Relaxed structures: amorphous Ta0.5Tb0.5O1.71N0.19 on 4H-SiC

The learned potential PET-MAD made the insulator by melting and quenching. DFT then relaxed each cell, the stacks only partly.

A cell of the glass alone (N6O59Ta17Tb17), relaxed in r2SCAN:
99
Lattice="11.28 -0.0697 -0.2681 -0.0697 11.2209 0.1172 -0.2681 0.1172 11.6" pbc="T T T"
Tb 9.413 2.168 -0.073
Tb 7.716 5.057 0.108
O 3.747 3.471 0.386
Ta 0.203 4.812 0.36
O 5.626 5.748 0.389
Ta 0.017 10.293 0.39
O 0.268 2.884 0.49
Tb 2.321 1.745 0.606
Tb 5.854 0.308 0.655
O 6.859 9.418 0.667
Ta 3.85 5.224 0.897
O 1.675 8.994 0.914
O 9.994 9.314 1.04
O 8.062 0.927 1.235
O 1.833 5.063 1.325
O 3.635 11.028 1.502
O 8.543 3.464 1.638
O 10.537 5.192 1.651
Tb 6.313 7.468 1.651
O 0.775 0.136 1.788
O 7.964 6.009 2.048
O 4.371 8.392 2.3
Ta 2.91 9.501 2.28
O 5.743 2.291 2.356
Tb 8.418 10.216 2.364
O 2.366 1.988 2.742
O 4.176 5.358 2.74
Ta 7.549 2.214 2.762
O 6.227 10.665 2.914
Tb 0.991 5.892 3.293
Ta 8.934 4.921 3.379
O 2.219 7.83 3.52
Tb 3.927 3.295 3.737
O 6.203 7.16 3.739
Ta 1.238 0.84 3.827
O 8.224 0.748 3.892
O 11.069 1.817 4.04
O 2.408 10.303 3.98
N 7.979 3.445 4.187
O 10.655 4.808 4.283
O 8.079 9.137 4.263
O 2.155 4.472 4.378
Tb 4.201 7.211 4.469
O -0.045 7.531 4.467
O 0.073 10.421 4.668
N 8.41 6.155 4.764
Ta 6.304 10.72 4.86
Ta 1.216 8.812 5.088
O 5.222 0.897 5.177
O 2.259 1.621 5.258
Ta 7.298 7.58 5.313
O 5.529 9.092 5.368
Tb 0.797 3.418 5.729
N 4.722 3.942 5.792
Tb 8.704 1.895 5.868
Tb 9.649 9.921 5.876
Tb 10.293 6.517 6.052
O 2.822 8.234 6.055
O 7.594 10.91 6.245
O 5.798 6.667 6.381
O 8.642 8.054 6.616
O 0.168 8.671 6.679
Tb 3.933 1.875 6.794
O 0.966 5.517 6.83
O 10.151 3.504 6.911
O 10.019 0.489 6.966
Ta 5.302 4.957 7.206
O 2.219 3.294 7.559
O 7.356 1.704 7.672
O 3.048 0.219 7.912
Tb 3.71 8.001 8.111
O 7.136 4.625 8.192
N 3.81 5.691 8.172
O 9.78 5.994 8.236
Ta 1.952 5.012 8.292
O 5.038 3.094 8.427
Ta 10.126 4.183 8.693
Tb 8.823 0.271 8.75
Ta 6.822 2.96 8.952
O 1.733 7.054 9.016
O 5.583 8.607 9.201
O 9.059 2.595 9.306
O 8.507 9.307 9.269
N 0.595 4.409 9.692
Ta 2.775 11.13 9.823
Tb 9.603 7.456 9.864
N 2.958 9.26 9.989
O 6.781 11.133 10.217
Ta 6.906 9.209 10.287
O -0.048 9.149 10.446
O 9.422 4.795 10.643
O 1.282 0.376 10.67
O 4.034 0.953 10.668
Ta 1.64 7.988 10.653
O 9.884 0.323 10.778
O 6.954 3.075 10.84
O 7.649 7.396 10.95
O 0.112 6.748 11.255
O 2.898 6.878 11.553

A cell of the glass alone (N6O59Ta17Tb17), relaxed in r2SCAN:
99
Lattice="11.2729 -0.4503 0.0363 -0.4503 11.1495 0.1576 0.0363 0.1576 11.1464" pbc="T T T"
O 7.249 2.61 0.112
O 4.497 1.468 0.23
O 0.462 10.03 0.226
O 9.639 1.858 0.384
O 7.032 6.291 0.438
O 2.822 6.35 0.963
O 5.586 10.473 0.975
Ta 8.71 3.635 1.062
N 2.95 3.735 1.183
O 0.966 1.523 1.422
O 9.166 8.057 1.579
O 3.187 9.177 1.716
Ta 10.697 9.233 1.719
Tb 6.208 1.556 1.847
O 9.047 5.513 1.943
Ta 10.474 1.366 2.111
O 0.47 8.016 2.188
O 9.338 10.61 2.162
O 10.256 3.294 2.267
O 7.228 3.728 2.357
Ta 3.127 5.14 2.454
Ta 4.95 9.444 2.459
O 6.236 8.13 2.64
Tb 6.949 5.966 2.712
O 8.562 1.468 2.99
O 4.871 5.096 3.012
Tb 2.368 2.042 3.096
O 0.262 10.295 3.234
O 4.646 2.041 3.444
Tb 10.391 6.286 3.478
O 5.957 10.833 3.462
Tb 2.015 8.915 3.726
Tb 7.853 9.365 3.768
O -0.038 1.76 3.868
O 2.265 4.089 3.891
O 2.436 6.609 3.855
O 8.59 7.291 4.201
O 4.108 9.32 4.223
O 2.593 0.248 4.378
Ta 8.829 1.48 4.847
Tb 4.739 0.307 4.932
Tb 5.416 3.668 4.913
O 6.638 5.535 4.998
O 0.168 5.638 5.059
O 0.328 8.68 5.285
O 8.753 10.792 5.307
Tb 0.029 11.136 5.315
N 7.153 2.05 5.414
Ta 2.155 5.521 5.478
O 6.745 8.382 5.768
O 10.004 2.538 5.952
O 9.069 5.17 6.017
O 3.701 4.647 6.079
Ta 7.751 6.592 6.113
O 4.661 2.055 6.415
O 1.979 7.069 6.636
O 5.805 10.835 6.634
O 1.243 4.159 6.666
Ta 10.56 4.203 6.651
O 1.623 0.801 6.957
O 9.258 7.767 6.972
Ta 5.389 9.015 7.027
O 3.556 9.484 7.034
Ta -0.069 8.246 7.071
O 10.619 9.749 7.292
Ta 6.68 1.586 7.36
Tb 2.762 2.704 7.404
O 7.067 6.37 7.786
O 4.638 7.317 7.772
O 10.984 5.956 7.86
O 8.311 0.772 8.005
O 6.837 3.277 8.079
Ta 2.831 7.889 8.31
Tb 8.541 9.588 8.29
O 10.363 3.656 8.465
N 1.143 9.007 8.482
O 6.211 9.264 8.718
Ta 0.573 11.071 8.721
O 5.497 1.164 8.822
O 0.833 1.865 9.134
Tb 9.881 1.702 9.389
O 3.294 3.461 9.408
O 2.71 0.152 9.549
N 2.057 6.457 9.451
O 10.006 10.667 9.506
Tb 6.138 7.103 9.637
Ta -0.142 5.67 9.728
O 8.36 7.949 9.849
Tb 5.609 3.183 9.931
O 3.645 8.646 9.922
O 4.791 5.359 10.232
Tb 4.356 10.798 10.31
O 0.974 4.374 10.573
N 9.293 4.863 10.635
Ta 2.933 5.107 10.588
N 10.943 6.858 10.744
Tb 2.3 2.012 10.816
Tb 1.739 8.27 11.21
Ta 9.013 6.831 11.254

A cell of the glass alone (N6O59Ta17Tb17), relaxed in r2SCAN:
99
Lattice="11.4133 -0.0934 0.1548 -0.0934 11.0094 0.1079 0.1548 0.1079 11.2536" pbc="T T T"
O 3.552 2.338 0.075
Tb 1.618 3.316 0.148
O 11 2.061 0.323
Tb 9.285 7.559 0.488
Ta 4.251 0.893 0.941
O 6.073 1.458 0.947
N 2.065 7.578 0.882
O 9.887 9.696 0.883
O 6.142 4.709 1.121
O 0.6 5.212 1.089
Tb 4.184 6.283 1.136
O 4.705 8.54 1.114
O 9.09 3.548 1.155
O 2.269 10.765 1.268
Ta 7.288 2.801 1.415
O 7.997 6.368 1.923
Ta 10.383 2.254 2.156
O 3.136 4.615 2.262
N 0.967 2.447 2.427
O 10.392 7.463 2.371
O 8.414 1.604 2.475
O 4.769 10.682 2.595
O 3.302 1.69 2.667
O 7.377 9.177 2.724
Ta 1.387 0.36 2.772
Tb 0.82 6.779 2.841
O 10.77 0.511 2.936
Ta 5.604 8.938 2.865
Ta 6.873 5.551 3.049
O 6.696 3.494 3.098
Tb 9.732 9.416 3.132
O 0.661 9.57 3.105
N 5.429 6.853 3.199
Ta 2.486 3.438 3.486
O 10.009 3.482 3.66
O 1.064 4.746 3.999
O 2.256 0.089 4.415
Tb 4.406 0.817 4.431
O 2.345 7.465 4.422
O 7.707 5.195 4.714
O 5.08 9.259 4.749
O 6.51 0.861 4.826
Tb 7.859 2.492 4.773
N 3.97 3.242 4.776
O 10.402 8.143 5.121
Ta 11.218 3.527 5.207
Tb 4.305 7.166 5.282
Tb 1.119 9.107 5.29
O 1.316 2.573 5.367
O 8.799 10.242 5.608
O 9.884 2.126 5.832
O -0.002 10.962 5.92
Tb 6.62 10.154 6.311
O 5.124 5.407 6.436
N 7.338 7.935 6.358
Ta 4.674 3.469 6.518
O 10.995 4.671 6.576
Ta 9.165 8.323 6.59
O 6.647 3.206 6.667
Ta 9.939 0.388 6.796
O 4.239 1.387 6.807
Tb 7.471 5.578 6.887
Tb 1.671 1.094 7.04
O 2.439 10.029 7.12
O 7.962 0.965 7.333
O 0.714 8.056 7.297
O 3.706 7.611 7.365
O 9.358 6.702 7.562
O 3.428 3.922 7.822
O 9.491 9.685 7.996
O 10.99 0.949 8.293
O 8.743 3.765 8.276
Tb 11.288 6.03 8.288
Ta 2.289 8.541 8.273
O 5.447 10.262 8.306
Ta 7.563 2.357 8.563
Tb 4.076 5.828 8.743
Ta 4.458 0.756 8.789
O 6.309 5.038 8.819
O 2.663 1.153 8.975
O 5.675 2.151 9.04
O 1.934 6.63 8.962
O 8.677 1.47 9.835
O 0.43 4.606 9.816
O 3.747 8.344 9.817
O 1.562 9.535 9.905
Tb 5.945 9.042 10.24
Tb 9.68 10.557 10.179
Tb 9.886 3.524 10.292
O 8.774 5.779 10.391
O 11.167 7.171 10.413
O 8.066 9.054 10.435
Ta 7.012 5.313 10.538
O 7.4 3.404 10.639
O 5.731 6.766 10.616
O 3.07 5.322 10.789
N 4.393 10.798 10.757
Ta 1.309 6.39 10.899
Ta 2.849 9.323 11.253

A cell of the glass alone (N6O59Ta17Tb17), relaxed in r2SCAN:
99
Lattice="11.2388 -0.1271 0.1839 -0.1271 11.1902 -0.1838 0.1839 -0.1838 11.1639" pbc="T T T"
Tb 9.717 5.101 0.139
O 4.683 4.442 0.323
O 10.927 6.961 0.312
Ta 2.026 9.933 0.257
Ta 7.639 8.169 0.507
O 6.019 6.911 0.583
Tb 5.371 10.656 0.595
O 9.275 9.257 0.727
O 2.835 6.466 0.828
O 3.793 9.157 0.85
O 8.116 3.984 1.267
O 9.05 1.289 1.409
Ta 7.365 2.198 1.465
O 1.323 8.693 1.523
O 4.216 1.591 1.684
O 8.432 6.829 1.702
O 6.677 9.147 1.947
O 1.958 11.085 1.93
Tb 1.646 4.861 1.995
O 6.665 0.602 2.288
Tb 6.721 5.341 2.298
Tb 10.496 7.933 2.259
O 10.714 5.098 2.549
Tb 8.514 10.746 2.645
O 6.104 3.196 2.768
Tb 3.195 8.251 2.801
O 10.758 10.283 3.315
Ta 4.391 2.307 3.376
O 3.304 3.819 3.381
O 2.225 6.412 3.397
O 5.386 6.901 3.36
O 0.695 1.954 3.632
Ta 1.282 0.06 3.763
O 8.357 8.829 3.766
Ta 6.416 8.375 3.938
O 4.967 9.551 4.008
O 8.028 5.507 4.051
O 3.215 0.976 4.208
Ta 9.797 5.237 4.267
O 10.449 7.057 4.339
O 8.046 0.842 4.501
N 2.059 9.544 4.501
O 9.821 3.315 4.619
O 5.356 1.912 5.146
O 0.979 4.309 5.235
Tb 2.881 5.445 5.187
Ta 11.262 2.479 5.484
Tb 4.174 10.945 5.562
O 6.868 8.102 5.713
Tb 9.23 8.305 5.75
O 0.687 0.709 5.807
O 3.64 7.386 6.237
Ta 1.802 8.733 6.162
Ta 7.87 0.959 6.29
O 9.751 5.522 6.335
O 1.209 6.828 6.307
O 4.26 4.225 6.444
O 8.781 10.399 6.396
O 9.78 1.575 6.47
O 0.111 9.475 6.711
O 6.346 -0.047 6.857
Ta 5.043 2.671 6.92
O 7.12 2.674 7.037
Ta 0.224 5.396 7.179
O 2.91 9.866 7.154
O 3.727 1.38 7.283
O 11.215 3.316 7.543
Ta 10.573 0.051 7.551
O 6.286 5.961 7.553
Ta 4.892 7.133 7.709
O 8.782 7.996 7.896
Tb 8.35 5.86 8.179
O 5.501 8.741 8.239
O 1.795 4.789 8.297
Tb 7.461 9.773 8.277
N 0.405 1.219 8.541
N 8.529 0.946 8.593
Tb 2.438 0.191 8.889
O 5.472 2.714 8.851
N 10.75 5.976 8.92
O 9.904 10.164 8.983
Ta 7.45 2.402 9.151
Ta 0.891 3.164 9.193
N 4.024 6.437 9.317
O 8.323 4.003 9.49
O 2.519 2.328 9.677
Tb 10.385 8.147 9.726
O 1.611 8.685 9.873
Tb 1.676 6.36 9.993
O 8.497 6.859 10.246
O 10.586 2.801 10.457
O 7.085 9.409 10.493
O 3.807 -0.134 10.608
Tb 10.336 0.583 10.675
Tb 4.415 2.207 10.779
O 1.074 -0.14 10.911
N 6.766 1.673 10.925
O 1.203 4.408 10.934
Ta 4.607 6.034 11.063

A cell of the glass alone (N6O59Ta17Tb17), relaxed in r2SCAN:
99
Lattice="11.6619 -0.2934 -0.3151 -0.2934 11.3467 -0.1317 -0.3151 -0.1317 11.7722" pbc="T T T"
O 10.966 6.439 -0.161
Tb 1.746 4.752 -0.027
O 1.447 8.797 0.133
Ta 3.142 7.861 0.165
O 11.485 3.731 0.406
O 3.143 0.742 0.46
O 8.314 4.749 0.729
O 5.71 10.864 0.717
O 10.665 8.964 0.818
O 4.195 4.566 0.949
O 8.275 7.72 0.912
Ta 7.205 6.134 1.063
O 1.833 6.547 1.336
Tb 1.047 10.73 1.333
Ta 0.294 7.66 1.543
O 4.205 8.042 1.631
Ta 3.433 1.699 2.039
O 2.313 3.213 2.234
O 0.002 0.893 2.392
Ta 9.261 8.743 2.351
N 8.347 10.443 2.367
Tb 0.051 3.147 2.566
O 5.111 2.15 2.724
O 9.656 2.064 2.731
N 6.256 5.932 2.748
O 10.761 7.058 2.677
O 1.237 8.961 2.727
Tb 6.584 0.222 2.922
Ta 10.134 0.235 3.13
N 2.741 0.403 3.167
Tb 4.455 4.488 3.18
O 10.615 9.758 3.355
O 8.446 7.722 3.759
Tb 4.485 8.071 3.825
O 4.831 10.317 3.769
O 8.722 4.758 3.945
O 3.207 6.131 4.054
O 0.349 4.45 4.427
O 7.419 1.482 4.505
Ta 7.138 5.682 4.56
Tb 10.308 6.18 4.743
Ta 3.157 10.993 4.714
Tb 9.16 2.736 4.823
O 10.402 0.761 4.908
Tb 0.608 9.101 4.866
O 5.968 4.302 5
O 6.289 7.497 5.088
O 2.933 9.112 5.057
Ta 1.849 5.334 5.198
O 0.878 6.981 5.277
O 3.194 3.951 5.51
O 1.339 11.143 5.578
O 10.039 8.324 5.666
Ta 8.115 8.274 5.812
O 4.369 0.803 5.913
Tb 6.07 2.194 6.069
O 7.504 9.985 6.144
N 8.285 6.198 6.153
O 8.022 3.182 6.672
O 10.56 2.656 6.823
O 10.799 5.461 6.78
Tb 0.222 1.076 6.911
O 1.634 5.242 7.169
Tb 3.314 3.884 7.836
O 7.892 8.042 7.82
O 9.728 0.45 7.905
O 7.228 1.127 7.885
O 1.333 2.761 7.93
Ta 9.218 6.208 7.986
Ta 8.91 2.311 8.099
O 5.041 2.496 8.122
Ta 0.042 4.358 8.063
Tb 7.64 10.313 8.34
O 9.685 4.224 8.533
O 10.405 7.402 8.699
O 0.648 0.213 8.889
O 4.728 5.199 9.039
Tb 6.224 6.855 9.281
Ta 6.136 1.822 9.529
O 7.784 2.878 9.614
Ta 10.803 0.206 9.717
N 8.25 6.113 9.707
O 10.195 2 9.821
O 0.349 4.789 9.814
O 6.207 9.037 9.816
O 4.48 0.436 9.92
O 9.352 10.095 9.884
Tb 2.351 1.173 10.148
O 6.936 0.196 10.242
N 2.871 3.362 10.294
Tb 9.471 7.898 10.615
Ta 5.119 10.347 10.747
Tb 9.501 4.273 10.836
O 3.654 9.077 10.829
O 5.612 2.981 10.946
Ta 4.339 4.426 10.869
O 2.989 6.181 10.902
O 0.381 0.546 11.423
O 5.723 6.117 11.377

A cell of the glass alone (N6O59Ta17Tb17), relaxed in r2SCAN:
99
Lattice="11.4561 -0.2786 -0.4073 -0.2786 11.0356 -0.0365 -0.4073 -0.0365 11.236" pbc="T T T"
Ta 8.687 4.225 -0.136
Tb 3.415 7.547 0.106
N 9.641 2.593 0.245
Tb 6.799 8.855 0.251
O 1.997 9.579 0.323
N 3.598 5.338 0.5
O 5.856 6.751 0.517
Ta 5.475 4.922 0.593
O 0.341 0.447 0.784
O 9.668 5.496 0.765
O 5.62 1.11 0.943
Ta 0.039 2.35 0.918
O 1.414 3.673 1.147
O 7.247 3.879 1.136
O 4.706 9.16 1.112
Ta 0.323 9.468 1.28
O 0.267 7.589 1.432
O 7.932 10.658 1.396
Tb 3.715 -0.083 1.514
O 10.061 8.887 2.073
Tb 7.913 1.76 2.178
O 4.89 4.05 2.315
O 7.159 8.438 2.486
Tb 2.698 5.099 2.617
Tb 10.249 6.513 2.664
O 2.914 7.304 2.697
O 3.333 1.83 2.818
O 0.136 2.176 2.944
Ta 8.539 9.628 2.867
O 1.135 10.138 2.881
Tb 4.965 8.364 3.182
O 0.408 5.091 3.334
O 3.714 10.26 3.545
O 6.257 1.769 3.572
O 9.324 2.954 3.627
O 5.491 6.338 3.634
Ta 4.741 2.799 3.735
O 8.705 0.279 3.855
Ta 11.146 3.426 3.965
O 8.394 6.231 4.02
Tb 1.725 1.043 4.131
Tb 1.802 8.369 4.422
O 3.484 4.022 4.648
O -0.186 7.638 4.77
O 6.383 4.044 4.853
Ta 6.715 5.867 4.899
O 8.632 9.065 4.861
O 5.901 10.202 4.918
O 3.937 8.399 5.242
O 10.482 4.555 5.321
O 4.022 1.46 5.397
O 0.981 2.752 5.463
O 2.02 10.376 5.524
Ta 3.901 10.535 5.461
Ta 7.588 10.573 5.567
Tb 8.486 3.445 5.786
Tb 9.859 6.804 5.97
O 7.988 1.32 6.197
O 5.741 6.806 6.398
O 8.051 5.598 6.488
Tb 3.086 3.205 6.718
O 2.321 7.224 6.682
Ta 4.215 7.736 7.164
N 4.337 9.746 7.249
O 9.882 2.641 7.406
N 7.545 10.102 7.47
O 7.168 3.333 7.716
O 4.567 4.621 7.667
O 1.124 1.206 7.866
O 9.05 7.846 7.879
O -0.266 6.559 8.058
Ta 0.223 2.731 8.331
O 1.664 3.987 8.327
Tb 8.364 1.324 8.433
O 4.346 2.069 8.366
Ta 1.348 7.429 8.417
Tb 7.348 6.357 8.451
O 0.938 9.194 8.495
Ta 5.832 9.809 8.494
Ta 5.627 3.514 8.704
O 10.107 -0.135 8.795
N 5.767 8.019 8.754
O 3.304 7.378 8.952
Ta 8.837 9.279 9.104
O 8.948 4.977 9.472
O 6.552 1.856 9.748
Tb 0.867 -0.024 9.787
O 7.349 10.229 9.93
O 6.417 4.843 10.035
O 4.72 10.458 9.986
N 0.188 2.425 10.181
Tb 10.349 6.59 10.202
O 1.115 6.845 10.263
O 8.179 7.754 10.295
O 10.472 8.932 10.285
Ta 4.784 1.264 10.407
O 4.528 3.362 10.571
Tb 2.265 3.601 10.553
O 2.839 1.197 10.736

A periodic stack with two interfaces, and hydrogen caps where the channel is cut (C120H24N8O64Si120Ta16Tb16), relaxed in r2SCAN:
368
Lattice="9.2284 5.328 0 -9.2284 5.328 0 0 0 44.6273" pbc="T T T"
Si -1.56 2.701 0.017
Si 4.617 2.667 0.03
Si -6.158 5.33 0.031
Si -3.079 5.357 0.028
Si -0.012 5.324 0.084
Si 3.081 5.352 0.073
C -3.089 1.792 0.59
C -0.001 1.805 0.561
C 3.059 1.794 0.591
C -7.69 4.444 0.619
C 4.617 4.442 0.623
C -4.607 4.459 0.626
C 7.691 4.456 0.587
C -3.077 7.117 0.643
C -0.023 7.113 0.606
C 3.091 7.129 0.623
C -1.559 4.463 0.666
C 1.538 4.473 0.677
Si 0.001 1.779 2.485
Si 3.07 1.779 2.505
Si -4.611 4.438 2.517
Si -1.545 4.444 2.537
Si 1.538 4.444 2.539
Si 4.618 4.438 2.513
Si 7.691 4.441 2.487
Si -3.073 7.106 2.525
Si -0.006 7.108 2.508
Si 3.082 7.112 2.511
Si 6.148 7.104 2.495
Si 1.537 9.767 2.501
C -1.538 0.888 3.142
C 1.538 0.888 3.142
C -6.152 3.552 3.142
C -3.076 3.552 3.142
C 0 3.552 3.142
C 3.076 3.552 3.142
C 6.152 3.552 3.142
C -4.614 6.216 3.142
C -1.538 6.216 3.142
C 1.538 6.216 3.142
C 4.614 6.216 3.142
C 0 8.88 3.142
Si -1.538 0.888 5.036
Si 1.538 0.888 5.036
Si -6.152 3.552 5.036
Si -3.076 3.552 5.036
Si 0 3.552 5.036
Si 3.076 3.552 5.036
Si 6.152 3.552 5.036
Si -4.614 6.216 5.036
Si -1.538 6.216 5.036
Si 1.538 6.216 5.036
Si 4.614 6.216 5.036
Si 0 8.88 5.036
C -3.076 1.776 5.666
C 0 1.776 5.666
C 3.076 1.776 5.666
C -7.69 4.44 5.666
C -4.614 4.44 5.666
C -1.538 4.44 5.666
C 1.538 4.44 5.666
C 4.614 4.44 5.666
C 7.69 4.44 5.666
C -3.076 7.104 5.666
C 0 7.104 5.666
C 3.076 7.104 5.666
Si -3.076 1.776 7.554
Si 0 1.776 7.554
Si 3.076 1.776 7.554
Si -7.69 4.44 7.554
Si -4.614 4.44 7.554
Si -1.538 4.44 7.554
Si 1.538 4.44 7.554
Si 4.614 4.44 7.554
Si 7.69 4.44 7.554
Si -3.076 7.104 7.554
Si 0 7.104 7.554
Si 3.076 7.104 7.554
C 0 0 8.178
C -4.614 2.664 8.178
C -1.538 2.664 8.178
C 1.538 2.664 8.178
C 4.614 2.664 8.178
C -6.152 5.328 8.178
C -3.076 5.328 8.178
C 0 5.328 8.178
C 3.076 5.328 8.178
C 6.152 5.328 8.178
C -1.538 7.992 8.178
C 1.538 7.992 8.178
Si 0 0 10.071
Si -4.614 2.664 10.071
Si -1.538 2.664 10.071
Si 1.538 2.664 10.071
Si 4.614 2.664 10.071
Si -6.152 5.328 10.071
Si -3.076 5.328 10.071
Si 0 5.328 10.071
Si 3.076 5.328 10.071
Si 6.152 5.328 10.071
Si -1.538 7.992 10.071
Si 1.538 7.992 10.071
C -3.076 1.776 10.702
C 0 1.776 10.702
C 3.076 1.776 10.702
C -7.69 4.44 10.702
C -4.614 4.44 10.702
C -1.538 4.44 10.702
C 1.538 4.44 10.702
C 4.614 4.44 10.702
C 7.69 4.44 10.702
C -3.076 7.104 10.702
C 0 7.104 10.702
C 3.076 7.104 10.702
H -3.076 1.776 11.772
H 0 1.776 11.772
H 3.076 1.776 11.772
H -7.69 4.44 11.772
H -4.614 4.44 11.772
H -1.538 4.44 11.772
H 1.538 4.44 11.772
H 4.614 4.44 11.772
H 7.69 4.44 11.772
H -3.076 7.104 11.772
H 0 7.104 11.772
H 3.076 7.104 11.772
H -3.076 1.776 15.632
H 0 1.776 15.632
H 3.076 1.776 15.632
H -7.69 4.44 15.632
H -4.614 4.44 15.632
H -1.538 4.44 15.632
H 1.538 4.44 15.632
H 4.614 4.44 15.632
H 7.69 4.44 15.632
H -3.076 7.104 15.632
H 0 7.104 15.632
H 3.076 7.104 15.632
C -3.076 1.776 16.702
C 0 1.776 16.702
C 3.076 1.776 16.702
C -7.69 4.44 16.702
C -4.614 4.44 16.702
C -1.538 4.44 16.702
C 1.538 4.44 16.702
C 4.614 4.44 16.702
C 7.69 4.44 16.702
C -3.076 7.104 16.702
C 0 7.104 16.702
C 3.076 7.104 16.702
Si 0 0 17.333
Si -4.614 2.664 17.333
Si -1.538 2.664 17.333
Si 1.538 2.664 17.333
Si 4.614 2.664 17.333
Si -6.152 5.328 17.333
Si -3.076 5.328 17.333
Si 0 5.328 17.333
Si 3.076 5.328 17.333
Si 6.152 5.328 17.333
Si -1.538 7.992 17.333
Si 1.538 7.992 17.333
C 0 0 19.227
C -4.614 2.664 19.227
C -1.538 2.664 19.227
C 1.538 2.664 19.227
C 4.614 2.664 19.227
C -6.152 5.328 19.227
C -3.076 5.328 19.227
C 0 5.328 19.227
C 3.076 5.328 19.227
C 6.152 5.328 19.227
C -1.538 7.992 19.227
C 1.538 7.992 19.227
Si -3.076 1.776 19.85
Si 0 1.776 19.85
Si 3.076 1.776 19.85
Si -7.69 4.44 19.85
Si -4.614 4.44 19.85
Si -1.538 4.44 19.85
Si 1.538 4.44 19.85
Si 4.614 4.44 19.85
Si 7.69 4.44 19.85
Si -3.076 7.104 19.85
Si 0 7.104 19.85
Si 3.076 7.104 19.85
C -3.076 1.776 21.738
C 0 1.776 21.738
C 3.076 1.776 21.738
C -7.69 4.44 21.738
C -4.614 4.44 21.738
C -1.538 4.44 21.738
C 1.538 4.44 21.738
C 4.614 4.44 21.738
C 7.69 4.44 21.738
C -3.076 7.104 21.738
C 0 7.104 21.738
C 3.076 7.104 21.738
Si -1.538 0.888 22.369
Si 1.538 0.888 22.369
Si -6.152 3.552 22.369
Si -3.076 3.552 22.369
Si 0 3.552 22.369
Si 3.076 3.552 22.369
Si 6.152 3.552 22.369
Si -4.614 6.216 22.369
Si -1.538 6.216 22.369
Si 1.538 6.216 22.369
Si 4.614 6.216 22.369
Si 0 8.88 22.369
C -1.538 0.888 24.262
C 1.538 0.888 24.262
C -6.152 3.552 24.262
C -3.076 3.552 24.262
C 0 3.552 24.262
C 3.076 3.552 24.262
C 6.152 3.552 24.262
C -4.614 6.216 24.262
C -1.538 6.216 24.262
C 1.538 6.216 24.262
C 4.614 6.216 24.262
C 0 8.88 24.262
Si -0.011 1.762 24.84
Si 1.526 4.448 24.847
Si -3.076 1.778 24.911
Si -4.613 4.436 24.922
Si -1.544 4.441 24.938
Si 4.622 4.44 24.887
Si -6.146 7.096 24.855
Si -3.066 7.096 24.921
Si -0.003 7.1 24.912
Si 3.08 7.096 24.892
Si -1.539 9.764 24.919
Si 1.55 9.757 24.891
C -0.009 1.72 26.723
C -7.646 4.413 26.745
C -4.614 4.435 26.82
C -1.532 4.421 26.849
C 1.502 4.429 26.774
C 4.61 4.412 26.763
C -6.144 7.098 26.804
C -3.057 7.069 26.826
C 0.014 7.088 26.794
C 3.078 7.056 26.761
C 6.154 7.096 26.79
C -1.541 9.761 26.829
Si 1.501 2.631 26.986
Si 3.065 5.281 27.364
Si 6.114 5.326 27.419
Si -4.573 7.98 27.41
Si -1.505 7.973 27.45
Si 1.567 7.978 27.413
Si 4.601 7.968 27.392
Si 0.073 10.597 27.394
Si -1.514 2.622 27.495
Si -6.16 5.308 27.483
Si -3.074 5.28 27.52
Si -0.019 5.338 27.504
O 2.959 5.072 28.992
O -8.991 5.246 28.988
O -4.596 7.939 29.044
O 4.483 7.942 29.01
O 1.628 7.999 29.011
N -1.311 2.458 29.139
O 5.953 5.341 29.069
O -6.121 5.461 29.098
O -1.458 7.921 29.09
O -3.076 5.268 29.192
O 0.057 5.382 29.15
Tb 2.699 3.152 30.089
Tb 7.827 5.788 30.142
Tb 4.28 6.191 30.424
Tb -3.025 7.109 30.453
Tb -1.061 4.021 30.617
Tb -5.254 4.093 30.578
Tb 0.327 7.374 30.582
O 1.006 3.298 31.452
O 3.901 4.215 31.476
O 2.662 7.576 31.452
N -3.682 2.441 31.559
O -1.369 6.097 31.556
O -1.121 9.032 31.558
O -4.532 6.004 31.747
N -1.171 1.036 32.311
Ta -2.673 2.098 33.034
O -1.472 3.609 33.016
O -5.887 4.149 33.01
O 0.719 7.129 33.01
Ta -1.2 9.847 33.248
Tb 0.515 2.209 33.328
O 2.887 1.961 33.417
Ta 2.401 7.769 33.427
Tb 3.023 4.201 33.482
Ta -5.152 5.843 33.566
O 6.309 5.445 33.847
Tb -0.961 5.764 33.781
N -8.717 5.05 33.978
O 3.452 6.339 33.95
O 0.981 4.218 34.3
O -1.647 8.279 34.317
N -3.468 5.883 34.588
N -3.633 2.394 34.911
O 4.514 3.998 35.119
O 1.825 8.37 35.303
O -5.985 5.365 35.377
Ta -7.848 5.365 35.637
Ta 5.175 5.79 35.556
O 0.934 1.852 35.689
Ta -3.364 4.143 35.691
O -1.526 4.119 35.673
O 0.154 6.227 35.757
Tb -3.085 7.989 35.977
Tb 0.418 4.029 36.488
O 6.449 5.053 36.703
Ta 0.614 7.713 36.732
O 3.777 6.203 36.773
O 0.512 9.792 37.1
O -3.739 4.024 37.447
O -1.189 7.885 37.386
O -4.052 7.26 37.869
O -0.211 2.392 38.087
N 1.392 6.805 38.294
O 3.616 4.157 38.426
O -1.033 5.002 38.356
O 2.465 1.547 38.572
Tb 7.891 4.619 38.683
Ta 3.267 6.101 38.654
Tb -2.434 2.952 38.895
O 4.512 7.312 39.142
Ta 4.063 2.456 39.18
Ta -0.382 6.38 39.43
Ta 0.833 1.964 39.56
O 6.796 6.198 39.702
O 0.379 0.242 39.924
O -0.604 8.276 40.024
O 5.595 3.278 40.377
O 2.291 3.02 40.526
O -0.57 3.009 40.607
O 3.271 5.523 40.582
O -6.237 3.871 40.68
N 0.541 5.352 40.701
O -1.935 6.077 40.8
O -4.634 6.284 40.755
O -3.164 3.712 40.875
Tb 5.272 6.452 41.35
Tb 0.828 9.233 41.52
Ta -1.337 4.347 41.739
Ta -4.895 4.514 41.658
Ta 1.949 4.514 41.737
Ta -3.148 7.405 41.739
O -4.619 2.85 42.908
O -3.055 5.413 42.947
O -1.724 7.957 42.931
O -1.653 2.957 43.016
O 1.601 3.03 42.982
O -9.148 5.29 42.95
O -6.024 5.254 43.011
O 6.077 5.361 42.961
O -4.473 7.892 43.006
O 1.496 7.892 43.007
O -0.057 5.123 43.05
O 3.056 5.36 43.056
Si 0.011 0.01 44.551
Si -4.621 2.699 44.585
Si 1.537 2.731 44.6
Si 6.15 5.338 44.568
Si -1.556 8.013 44.608
Si 1.535 7.982 44.603
